Relaxed crystal structures

As2Te2S (R-3m), relaxed in rev-vdW-DF2:
{"group": "R-3m", "cell": {"a": 3.926, "c": 28.814}, "sites": [["As", "6c", 0, 0, 0.3875], ["Te", "6c", 0, 0, 0.222], ["S", "3a", 0, 0, 0]]}

BiAsTeSe2 (R3m), relaxed in rev-vdW-DF2:
{"group": "R3m", "cell": {"a": 4.081, "c": 28.801}, "sites": [["Bi", "3a", 0, 0, 0], ["As", "3a", 0, 0, 0.2075], ["Te", "3a", 0, 0, 0.8195], ["Se", "3a", 0, 0, 0.3908], ["Se", "3a", 0, 0, 0.5998]]}
